Relaxed structures: amorphous Al0.8Ca0.2O1.02N0.25 on GaN

The learned potential PET-MAD made the insulator by melting and quenching. DFT then relaxed each cell, the stacks only partly.

A periodic stack with two interfaces, and hydrogen caps where the channel is cut (Al47Ca12Ga120H18N137O66), relaxed in r2SCAN:
400
Lattice="9.5674 5.5237 0 -9.5674 5.5237 0 0 0 47.9105" pbc="T T T"
Ga 1.654 2.713 0.085
Ga 6.403 5.478 0.118
Ga -1.604 8.226 0.082
Ga -3.132 5.482 0.153
Ga 0.006 11.014 0.153
N -3.144 1.83 0.644
N -1.525 4.516 0.624
N 1.662 4.591 0.586
N 4.765 4.571 0.582
N -6.337 7.265 0.621
N 3.19 7.343 0.576
N 1.632 10.082 0.614
N 0.019 1.817 0.67
N -4.736 4.54 0.658
N -3.18 7.312 0.731
N 0.019 7.301 0.662
N -1.585 10.079 0.722
Ga 3.186 7.356 2.536
Ga -0.005 1.847 2.614
Ga -3.182 1.853 2.592
Ga -4.782 4.591 2.604
Ga -1.573 4.587 2.588
Ga 1.611 4.619 2.551
Ga 4.764 4.603 2.555
Ga -6.367 7.348 2.586
Ga -3.191 7.366 2.637
Ga 0.009 7.355 2.592
Ga -1.598 10.119 2.642
Ga 1.608 10.113 2.587
N 0 0 3.237
N -4.784 2.762 3.237
N -1.595 2.762 3.237
N 1.595 2.762 3.237
N 4.784 2.762 3.237
N -6.378 5.524 3.237
N -3.189 5.524 3.237
N 0 5.524 3.237
N 3.189 5.524 3.237
N 6.378 5.524 3.237
N -1.595 8.286 3.237
N 1.595 8.286 3.237
Ga 0 0 5.194
Ga -4.784 2.762 5.194
Ga -1.595 2.762 5.194
Ga 1.595 2.762 5.194
Ga 4.784 2.762 5.194
Ga -6.378 5.524 5.194
Ga -3.189 5.524 5.194
Ga 0 5.524 5.194
Ga 3.189 5.524 5.194
Ga 6.378 5.524 5.194
Ga -1.595 8.286 5.194
Ga 1.595 8.286 5.194
N -3.189 1.841 5.835
N 0 1.841 5.835
N 3.189 1.841 5.835
N -7.973 4.603 5.835
N -4.784 4.603 5.835
N -1.595 4.603 5.835
N 1.595 4.603 5.835
N 4.784 4.603 5.835
N 7.973 4.603 5.835
N -3.189 7.365 5.835
N 0 7.365 5.835
N 3.189 7.365 5.835
Ga -3.189 1.841 7.792
Ga 0 1.841 7.792
Ga 3.189 1.841 7.792
Ga -7.973 4.603 7.792
Ga -4.784 4.603 7.792
Ga -1.595 4.603 7.792
Ga 1.595 4.603 7.792
Ga 4.784 4.603 7.792
Ga 7.973 4.603 7.792
Ga -3.189 7.365 7.792
Ga 0 7.365 7.792
Ga 3.189 7.365 7.792
N 0 0 8.432
N -4.784 2.762 8.432
N -1.595 2.762 8.432
N 1.595 2.762 8.432
N 4.784 2.762 8.432
N -6.378 5.524 8.432
N -3.189 5.524 8.432
N 0 5.524 8.432
N 3.189 5.524 8.432
N 6.378 5.524 8.432
N -1.595 8.286 8.432
N 1.595 8.286 8.432
Ga 0 0 10.389
Ga -4.784 2.762 10.389
Ga -1.595 2.762 10.389
Ga 1.595 2.762 10.389
Ga 4.784 2.762 10.389
Ga -6.378 5.524 10.389
Ga -3.189 5.524 10.389
Ga 0 5.524 10.389
Ga 3.189 5.524 10.389
Ga 6.378 5.524 10.389
Ga -1.595 8.286 10.389
Ga 1.595 8.286 10.389
N -3.189 1.841 11.029
N 0 1.841 11.029
N 3.189 1.841 11.029
N -7.973 4.603 11.029
N -4.784 4.603 11.029
N -1.595 4.603 11.029
N 1.595 4.603 11.029
N 4.784 4.603 11.029
N 7.973 4.603 11.029
N -3.189 7.365 11.029
N 0 7.365 11.029
N 3.189 7.365 11.029
H -3.189 1.841 12.049
H 0 1.841 12.049
H 3.189 1.841 12.049
H -7.973 4.603 12.049
H -1.595 4.603 12.049
H 4.784 4.603 12.049
H -3.189 7.365 12.049
H 0 7.365 12.049
H 3.189 7.365 12.049
H -3.189 1.841 16.009
H 0 1.841 16.009
H 3.189 1.841 16.009
H -7.973 4.603 16.009
H -1.595 4.603 16.009
H 4.784 4.603 16.009
H -3.189 7.365 16.009
H 0 7.365 16.009
H 3.189 7.365 16.009
N -3.189 1.841 17.029
N 0 1.841 17.029
N 3.189 1.841 17.029
N -7.973 4.603 17.029
N -4.784 4.603 17.029
N -1.595 4.603 17.029
N 1.595 4.603 17.029
N 4.784 4.603 17.029
N 7.973 4.603 17.029
N -3.189 7.365 17.029
N 0 7.365 17.029
N 3.189 7.365 17.029
Ga 0 0 17.669
Ga -4.784 2.762 17.669
Ga -1.595 2.762 17.669
Ga 1.595 2.762 17.669
Ga 4.784 2.762 17.669
Ga -6.378 5.524 17.669
Ga -3.189 5.524 17.669
Ga 0 5.524 17.669
Ga 3.189 5.524 17.669
Ga 6.378 5.524 17.669
Ga -1.595 8.286 17.669
Ga 1.595 8.286 17.669
N 0 0 19.626
N -4.784 2.762 19.626
N -1.595 2.762 19.626
N 1.595 2.762 19.626
N 4.784 2.762 19.626
N -6.378 5.524 19.626
N -3.189 5.524 19.626
N 0 5.524 19.626
N 3.189 5.524 19.626
N 6.378 5.524 19.626
N -1.595 8.286 19.626
N 1.595 8.286 19.626
Ga -3.189 1.841 20.266
Ga 0 1.841 20.266
Ga 3.189 1.841 20.266
Ga -7.973 4.603 20.266
Ga -4.784 4.603 20.266
Ga -1.595 4.603 20.266
Ga 1.595 4.603 20.266
Ga 4.784 4.603 20.266
Ga 7.973 4.603 20.266
Ga -3.189 7.365 20.266
Ga 0 7.365 20.266
Ga 3.189 7.365 20.266
N -3.189 1.841 22.223
N 0 1.841 22.223
N 3.189 1.841 22.223
N -7.973 4.603 22.223
N -4.784 4.603 22.223
N -1.595 4.603 22.223
N 1.595 4.603 22.223
N 4.784 4.603 22.223
N 7.973 4.603 22.223
N -3.189 7.365 22.223
N 0 7.365 22.223
N 3.189 7.365 22.223
Ga 0 0 22.863
Ga -4.784 2.762 22.863
Ga -1.595 2.762 22.863
Ga 1.595 2.762 22.863
Ga 4.784 2.762 22.863
Ga -6.378 5.524 22.863
Ga -3.189 5.524 22.863
Ga 0 5.524 22.863
Ga 3.189 5.524 22.863
Ga 6.378 5.524 22.863
Ga -1.595 8.286 22.863
Ga 1.595 8.286 22.863
N 0 0 24.82
N -4.784 2.762 24.82
N -1.595 2.762 24.82
N 1.595 2.762 24.82
N 4.784 2.762 24.82
N -6.378 5.524 24.82
N -3.189 5.524 24.82
N 0 5.524 24.82
N 3.189 5.524 24.82
N 6.378 5.524 24.82
N -1.595 8.286 24.82
N 1.595 8.286 24.82
Ga 7.977 4.613 25.449
Ga -3.177 7.37 25.416
Ga 0.006 7.366 25.446
Ga -3.181 1.843 25.459
Ga 3.165 1.832 25.474
Ga -0.017 1.858 25.488
Ga -7.979 4.608 25.501
Ga -4.798 4.602 25.457
Ga -1.589 4.604 25.465
Ga 1.603 4.618 25.525
Ga 4.776 4.64 25.452
Ga 3.174 7.355 25.482
N -3.203 1.852 27.375
N -0.074 1.945 27.441
N -4.84 4.625 27.393
N 7.992 4.64 27.358
N -1.629 4.675 27.411
N 4.745 4.672 27.413
N -3.209 7.427 27.389
N -0.014 7.393 27.355
N 3.126 7.358 27.414
N 3.148 1.876 27.493
N -8.006 4.666 27.476
N 1.598 4.662 27.516
Ga 4.762 2.834 27.769
Ga -3.262 5.571 27.943
Ga -0.044 0.098 28.035
Ga -1.578 8.33 27.982
Ga 4.739 8.272 27.957
Ga 1.531 2.823 28.14
Ga -1.738 2.859 28.119
Ga 6.403 5.54 28.094
Ga -0.019 5.602 28.064
Ga 1.554 8.312 28.073
Ga -6.406 5.524 28.182
Ga 3.199 5.578 28.258
O 4.724 7.97 29.714
O -3.3 5.665 29.792
O -1.3 8.436 29.785
O -0.356 0.415 29.904
N 6.496 5.184 29.884
O -0.25 5.774 29.918
O 1.483 8.162 29.876
O 1.211 2.778 29.959
O -6.282 5.531 30.002
N -1.907 3.148 30.111
O 3.404 5.39 30.143
Al -0.381 2.133 30.508
Al -1.78 5.061 30.538
Al -1.479 10.111 30.515
Al -3.635 2.756 30.941
Al 5.054 5.408 30.897
Al -4.734 5.571 30.89
Al 0.046 7.779 30.858
Ca 3.122 8.064 31.364
Ca 1.368 4.724 31.596
O -4.516 4.067 31.73
O -5.067 6.989 31.817
O -0.392 9.414 31.755
Ca 2.132 1.357 31.868
O 5.301 6.899 31.939
O -1.773 5.727 32.095
O 0.019 2.394 32.177
O 0.947 7.016 32.224
O 5.439 4.378 32.315
Al 4.611 2.904 32.711
O 2.843 3.387 32.859
N 7.742 5.935 33.374
Al -0.558 10.043 33.392
Al -1.16 2.139 33.469
Al 5.817 5.999 33.472
O -2.339 3.449 33.68
Al -1.843 5.184 33.728
Al 0.446 7.062 33.981
O 3.986 5.604 34.144
O -0.808 8.417 34.228
N -8.682 5.164 34.433
Al 3.287 4.009 34.513
N -0.18 5.403 34.489
O -4.875 8.217 34.482
O -3.414 5.543 34.594
O 1.966 7.764 34.696
O 5.55 7.309 34.797
Al -3.738 3.618 34.902
O -0.204 2.342 34.98
Al 3.705 7.185 35.102
O -5.635 3.673 35.151
Al 2.074 9.522 35.264
Al -0.382 0.614 35.485
Al -3.888 7.016 35.454
Al 0.349 4.049 35.615
Al -1.401 8.896 35.872
N 2.203 3.945 35.966
O 7.8 5.12 36.02
N -2.661 7.834 36.534
O -3.238 3.728 36.634
O 3.667 6.561 36.731
Ca 2.337 1.707 36.806
O -5.021 6.777 36.927
O 0.015 8.784 36.916
O -7.376 4.752 36.952
Ca 5.976 6.223 37.083
O 0.138 0.89 37.248
O -0.465 3.832 37.209
Al 3.143 4.957 37.238
Ca -5.237 4.477 37.367
O 4.723 4.154 37.55
Al -4.023 8.148 37.669
Al 0.599 10.211 37.746
Al -2.111 4.109 37.954
Al -0.246 2.378 38.273
Ca -0.962 7.864 38.715
O 1.433 2.477 38.871
O 2.539 5.114 38.92
O -1.699 5.601 39.019
N -1.877 2.622 39.101
O -3.973 4.426 39.197
O 5.078 6.768 39.228
O -3.453 7.741 39.336
O 0.13 9.926 39.375
Al -3.61 2.684 39.772
Al 2.198 3.618 40.025
Al -3.368 5.887 40.036
Al 3.794 5.864 39.979
Al -0.729 5.274 40.51
O 4.025 4.107 40.634
O -0.085 6.943 40.807
Ca -8.945 5.812 40.935
Al -4.114 8.537 40.878
N 0.868 4.501 41.11
O 2.902 6.952 41.181
O 2.182 2.131 41.354
O -4.319 2.873 41.389
O -2.241 5.195 41.478
N -4.405 6.735 41.455
O 6.782 3.931 41.626
O -6.747 4.784 41.555
Al 1.336 6.257 41.723
Al 3.573 8.667 41.925
Al -6.154 6.436 42.007
O -0.523 1.88 42.178
Al 0.797 2.995 42.214
Ca -0.913 8.149 42.531
Ca -2.533 2.871 42.687
Al -3.321 5.947 42.773
Al 6.776 4.809 43.165
O 0.962 6.652 43.393
O 3.236 8.508 43.614
O -3.793 4.543 43.714
O -6.281 6.869 43.678
O 1.031 3.483 43.857
O 6.41 6.491 43.874
N -2.403 7.006 43.905
N -1.103 10.167 43.992
O 5.533 3.984 44.073
Ca 3.385 3.436 44.612
Ca -7.817 6.182 44.911
Al -3.256 8.25 45.047
Al 1.48 6.43 45.075
Al 7.937 6.134 45.191
Al 5.073 6.476 45.253
Al 3.09 8.695 45.296
Al 0.244 3.531 45.392
Al -4.291 4.494 45.361
Al -1.613 6.308 45.414
Al -0.336 9.223 45.448
N 3.255 5.805 45.664
O -1.183 2.411 45.797
N -4.72 2.73 45.923
N 0.003 5.374 45.877
N 1.352 8.27 45.855
O -6.085 4.942 45.956
O -4.658 8.011 46.108
N -1.651 8.102 46.128
O 1.601 2.65 46.167
O -2.996 5.371 46.204
O 6.47 5.747 46.205
O -0.174 10.894 46.213
Ga 3.217 5.531 47.64
Ga -1.552 2.683 47.836
Ga 0.046 5.477 47.849
Ga 1.556 8.232 47.826
Ga -6.304 5.415 47.886
Ga -4.741 8.214 47.902
Ga 4.821 8.229 47.85

A periodic stack with two interfaces, and hydrogen caps where the channel is cut (Al47Ca12Ga120H18N137O66), relaxed in r2SCAN:
400
Lattice="9.5674 5.5237 0 -9.5674 5.5237 0 0 0 47.8025" pbc="T T T"
Ga 4.742 2.754 0.034
Ga 6.372 5.515 0.064
Ga 4.795 8.25 0.091
Ga -1.651 8.283 0.121
Ga 1.654 8.299 0.071
Ga -6.421 5.63 0.188
N -1.614 4.561 0.479
N 0.034 1.74 0.571
N -3.164 1.846 0.631
N 4.739 4.6 0.64
N 1.555 4.66 0.629
N 3.14 1.96 0.713
N -7.943 4.586 0.709
N -4.831 4.586 0.661
N -3.227 7.318 0.663
N 3.209 7.332 0.657
N 0.001 7.419 0.657
N -1.6 10.12 0.688
Ga 0.013 1.826 2.527
Ga -1.593 4.59 2.521
Ga -3.173 1.845 2.585
Ga 3.176 1.877 2.619
Ga -4.788 4.601 2.612
Ga 1.592 4.605 2.561
Ga 4.77 4.602 2.589
Ga 7.982 4.611 2.612
Ga -3.199 7.356 2.608
Ga 0.003 7.367 2.601
Ga 3.19 7.354 2.61
Ga 1.589 10.127 2.627
N 0 0 3.237
N -4.784 2.762 3.237
N -1.595 2.762 3.237
N 1.595 2.762 3.237
N 4.784 2.762 3.237
N -6.378 5.524 3.237
N -3.189 5.524 3.237
N 0 5.524 3.237
N 3.189 5.524 3.237
N 6.378 5.524 3.237
N -1.595 8.286 3.237
N 1.595 8.286 3.237
Ga 0 0 5.194
Ga -4.784 2.762 5.194
Ga -1.595 2.762 5.194
Ga 1.595 2.762 5.194
Ga 4.784 2.762 5.194
Ga -6.378 5.524 5.194
Ga -3.189 5.524 5.194
Ga 0 5.524 5.194
Ga 3.189 5.524 5.194
Ga 6.378 5.524 5.194
Ga -1.595 8.286 5.194
Ga 1.595 8.286 5.194
N -3.189 1.841 5.835
N 0 1.841 5.835
N 3.189 1.841 5.835
N -7.973 4.603 5.835
N -4.784 4.603 5.835
N -1.595 4.603 5.835
N 1.595 4.603 5.835
N 4.784 4.603 5.835
N 7.973 4.603 5.835
N -3.189 7.365 5.835
N 0 7.365 5.835
N 3.189 7.365 5.835
Ga -3.189 1.841 7.792
Ga 0 1.841 7.792
Ga 3.189 1.841 7.792
Ga -7.973 4.603 7.792
Ga -4.784 4.603 7.792
Ga -1.595 4.603 7.792
Ga 1.595 4.603 7.792
Ga 4.784 4.603 7.792
Ga 7.973 4.603 7.792
Ga -3.189 7.365 7.792
Ga 0 7.365 7.792
Ga 3.189 7.365 7.792
N 0 0 8.432
N -4.784 2.762 8.432
N -1.595 2.762 8.432
N 1.595 2.762 8.432
N 4.784 2.762 8.432
N -6.378 5.524 8.432
N -3.189 5.524 8.432
N 0 5.524 8.432
N 3.189 5.524 8.432
N 6.378 5.524 8.432
N -1.595 8.286 8.432
N 1.595 8.286 8.432
Ga 0 0 10.389
Ga -4.784 2.762 10.389
Ga -1.595 2.762 10.389
Ga 1.595 2.762 10.389
Ga 4.784 2.762 10.389
Ga -6.378 5.524 10.389
Ga -3.189 5.524 10.389
Ga 0 5.524 10.389
Ga 3.189 5.524 10.389
Ga 6.378 5.524 10.389
Ga -1.595 8.286 10.389
Ga 1.595 8.286 10.389
N -3.189 1.841 11.029
N 0 1.841 11.029
N 3.189 1.841 11.029
N -7.973 4.603 11.029
N -4.784 4.603 11.029
N -1.595 4.603 11.029
N 1.595 4.603 11.029
N 4.784 4.603 11.029
N 7.973 4.603 11.029
N -3.189 7.365 11.029
N 0 7.365 11.029
N 3.189 7.365 11.029
H -3.189 1.841 12.049
H 0 1.841 12.049
H 3.189 1.841 12.049
H -7.973 4.603 12.049
H -1.595 4.603 12.049
H 4.784 4.603 12.049
H -3.189 7.365 12.049
H 0 7.365 12.049
H 3.189 7.365 12.049
H -3.189 1.841 16.009
H 0 1.841 16.009
H 3.189 1.841 16.009
H -7.973 4.603 16.009
H -1.595 4.603 16.009
H 4.784 4.603 16.009
H -3.189 7.365 16.009
H 0 7.365 16.009
H 3.189 7.365 16.009
N -3.189 1.841 17.029
N 0 1.841 17.029
N 3.189 1.841 17.029
N -7.973 4.603 17.029
N -4.784 4.603 17.029
N -1.595 4.603 17.029
N 1.595 4.603 17.029
N 4.784 4.603 17.029
N 7.973 4.603 17.029
N -3.189 7.365 17.029
N 0 7.365 17.029
N 3.189 7.365 17.029
Ga 0 0 17.669
Ga -4.784 2.762 17.669
Ga -1.595 2.762 17.669
Ga 1.595 2.762 17.669
Ga 4.784 2.762 17.669
Ga -6.378 5.524 17.669
Ga -3.189 5.524 17.669
Ga 0 5.524 17.669
Ga 3.189 5.524 17.669
Ga 6.378 5.524 17.669
Ga -1.595 8.286 17.669
Ga 1.595 8.286 17.669
N 0 0 19.626
N -4.784 2.762 19.626
N -1.595 2.762 19.626
N 1.595 2.762 19.626
N 4.784 2.762 19.626
N -6.378 5.524 19.626
N -3.189 5.524 19.626
N 0 5.524 19.626
N 3.189 5.524 19.626
N 6.378 5.524 19.626
N -1.595 8.286 19.626
N 1.595 8.286 19.626
Ga -3.189 1.841 20.266
Ga 0 1.841 20.266
Ga 3.189 1.841 20.266
Ga -7.973 4.603 20.266
Ga -4.784 4.603 20.266
Ga -1.595 4.603 20.266
Ga 1.595 4.603 20.266
Ga 4.784 4.603 20.266
Ga 7.973 4.603 20.266
Ga -3.189 7.365 20.266
Ga 0 7.365 20.266
Ga 3.189 7.365 20.266
N -3.189 1.841 22.223
N 0 1.841 22.223
N 3.189 1.841 22.223
N -7.973 4.603 22.223
N -4.784 4.603 22.223
N -1.595 4.603 22.223
N 1.595 4.603 22.223
N 4.784 4.603 22.223
N 7.973 4.603 22.223
N -3.189 7.365 22.223
N 0 7.365 22.223
N 3.189 7.365 22.223
Ga 0 0 22.863
Ga -4.784 2.762 22.863
Ga -1.595 2.762 22.863
Ga 1.595 2.762 22.863
Ga 4.784 2.762 22.863
Ga -6.378 5.524 22.863
Ga -3.189 5.524 22.863
Ga 0 5.524 22.863
Ga 3.189 5.524 22.863
Ga 6.378 5.524 22.863
Ga -1.595 8.286 22.863
Ga 1.595 8.286 22.863
N 0 0 24.82
N -4.784 2.762 24.82
N -1.595 2.762 24.82
N 1.595 2.762 24.82
N 4.784 2.762 24.82
N -6.378 5.524 24.82
N -3.189 5.524 24.82
N 0 5.524 24.82
N 3.189 5.524 24.82
N 6.378 5.524 24.82
N -1.595 8.286 24.82
N 1.595 8.286 24.82
Ga -1.599 4.593 25.412
Ga 1.606 4.598 25.436
Ga -3.188 7.367 25.421
Ga -0.004 1.837 25.454
Ga -7.979 4.607 25.526
Ga -4.785 4.604 25.463
Ga 4.781 4.61 25.482
Ga 7.971 4.625 25.487
Ga -6.377 7.358 25.467
Ga 0.009 7.386 25.451
Ga 3.19 7.36 25.484
Ga 6.382 7.355 25.474
N -1.578 4.58 27.329
N -3.173 7.378 27.336
N -0.007 1.844 27.382
N -4.76 4.601 27.406
N 1.599 4.587 27.371
N 4.757 4.601 27.435
N 7.965 4.667 27.44
N -6.375 7.344 27.437
N 6.399 7.336 27.433
N 0.037 7.425 27.409
N -7.982 4.619 27.538
N 3.217 7.345 27.455
Ga -0.004 5.552 27.843
Ga -4.739 2.747 28.021
Ga 1.582 2.731 27.995
Ga -1.588 2.756 28.02
Ga -3.12 5.544 27.973
Ga -4.764 8.262 27.98
Ga -1.598 8.34 27.973
Ga -6.341 5.515 28.125
Ga 3.148 5.498 28.116
Ga -0.039 0.063 28.176
Ga 6.351 5.512 28.166
Ga 1.657 8.283 28.153
O -0.019 5.49 29.693
O -1.778 8.396 29.78
O 1.382 2.791 29.852
O -1.522 2.903 29.9
O -4.556 2.953 29.872
N -2.954 5.604 29.867
O -4.57 8.305 29.852
O -0.12 0.419 30.001
O -6.062 5.399 29.966
O 6.006 5.468 29.988
O 1.86 8.131 30.016
N 2.961 5.275 30.075
Al -4.506 4.711 30.418
Al 4.66 4.435 30.521
Al 1.285 4.46 30.489
Al -3.094 7.437 30.521
Al -1.407 4.584 30.577
Al -0.061 2.182 30.887
Al 2.756 6.922 31.01
Ca -0.274 7.466 31.083
Ca -7.948 5.001 31.321
Al -3.92 2.383 31.462
N 0 4.022 31.767
Ca 7.93 5.098 31.838
O 4.229 6.916 32.039
N -3.96 4.212 32.089
O 4.721 4.09 32.217
N -2.541 7.302 32.224
O 1.574 6.81 32.345
O 0.229 1.202 32.366
O 6.813 7.077 32.437
O 0.119 9.139 32.471
Al -3.211 5.813 32.99
Al 4.473 5.494 33.213
O 2.758 9.439 33.161
Al 1.425 8.331 33.352
Al -5.147 4.264 33.549
Ca 0.78 5.094 33.739
Ca 3.582 2.505 33.806
O -4.833 6.017 33.839
Al -0.208 1.472 34.074
Al -3.187 1.892 34.148
O -1.846 5.458 34.092
O 3.138 4.802 34.19
Ca -1.49 7.841 34.433
O 8.463 5.533 34.491
O -4.176 3.28 34.646
O -1.581 2.559 34.696
N 5.575 5.793 34.669
O 1.273 2.233 34.786
O 0.802 7.656 34.849
Al -1.851 4.218 35.276
Al 7.117 5.246 35.606
Al 3.925 5.501 35.734
O 3.362 7.137 35.695
O -0.099 4.368 36.01
O -2.508 9.095 36.052
Al 1.215 3.097 36.328
Al 1.836 7.601 36.288
O -1.253 6.86 36.607
O 2.639 4.052 36.678
O -2.781 4.369 36.735
Ca -4.932 3.313 36.939
O 7.004 6.277 37.04
O 2.314 9.045 37.137
Al -0.207 5.67 37.256
Al -1.726 8.345 37.441
O 4.34 5.566 37.547
O 1.41 6.308 37.498
O 0.601 2.268 37.738
Ca -1.645 2.611 37.866
Al -2.841 5.607 38.093
Al 2.705 5.122 38.16
Al 5.842 5.957 38.338
N -0.423 9.31 38.288
Al 1.303 9.767 38.31
O -2.917 7.416 38.488
O -1.141 5.061 38.629
N -4.361 4.93 38.833
O 6.477 4.492 39.222
Al 0.877 1.417 39.251
N -7.545 5.526 39.338
N 5.862 7.52 39.308
O -0.944 0.972 39.714
Al -3.839 8.353 39.67
Al -1.225 10.153 39.662
Al -5.729 5.71 39.828
O -5.492 7.601 39.84
N 2.437 4.808 39.882
Al -3.958 3.693 40.146
Ca 0.061 4.885 40.501
Al -2.46 1.579 40.617
Al 2.828 3.201 40.634
O 1.23 2.408 40.657
O -2.315 3.294 41.057
O -3.482 8.497 41.357
N -0.869 9.733 41.391
N -5.001 4.664 41.453
O 0.569 6.907 41.533
O 6.731 6.102 41.958
Ca 0.555 0.641 42.113
Al 7.064 4.344 42.148
Ca 2.776 5.837 42.087
Al 0.362 8.6 42.066
O 3.475 3.543 42.241
O 1.759 9.6 42.261
N -1.83 5.519 42.557
Al -3.712 5.481 42.651
Al 5.019 2.97 42.816
Al -1.902 3.714 42.78
Al -6.173 3.86 42.779
Al -0.289 6.321 43.052
O -0.807 2.517 43.311
O -4.509 6.845 43.523
O 3.497 7.609 43.45
O 1.072 5.299 43.557
O -3.474 3.748 43.652
N 6.186 4.062 43.698
O -0.136 7.977 43.742
O 0.956 0.866 44.253
N -6.017 4.733 44.402
Ca 6.546 6.527 44.363
Al 0.004 2.235 44.883
Al -4.481 3.984 45.059
Al -7.704 5.216 45.156
Al -5.181 6.464 45.207
Al 3.201 7.377 45.184
Al 1.318 5.002 45.263
Al -3.204 9.095 45.39
Al 0.008 8.145 45.493
O 2.929 5.722 45.832
O -1.506 2.036 45.872
N 1.054 3.343 45.889
O -3.868 5.373 45.974
O 0.114 6.198 45.951
O 4.731 8.021 45.958
O -4.603 8.058 45.967
O 1.829 8.185 45.952
O 0.355 10.08 46.034
O 6.28 5.166 46.112
O -1.714 8.29 46.051
O -6.689 6.219 46.254
Ga -1.531 2.637 47.622
Ga 1.532 2.818 47.622
Ga -0.03 5.586 47.734
Ga 0.01 10.907 47.729
Ga -3.252 5.497 47.763
Ga 3.159 5.508 47.766
